Relaxed crystal structures

V2GaN (P63/mmc), relaxed in PBEsol:
{"group": "P6_3/mmc", "cell": {"a": 2.888, "c": 12.599}, "sites": [["V", "4f", "1/3", "2/3", 0.5842], ["Ga", "2c", "1/3", "2/3", 0.25], ["N", "2a", 0, 0, 0]]}

V2GaN (P63/mmc), no spin, relaxed in r2SCAN:
{"group": "P6_3/mmc", "cell": {"a": 2.89, "c": 12.734}, "sites": [["V", "4f", "1/3", "2/3", 0.5853], ["Ga", "2c", "1/3", "2/3", 0.25], ["N", "2a", 0, 0, 0]]}
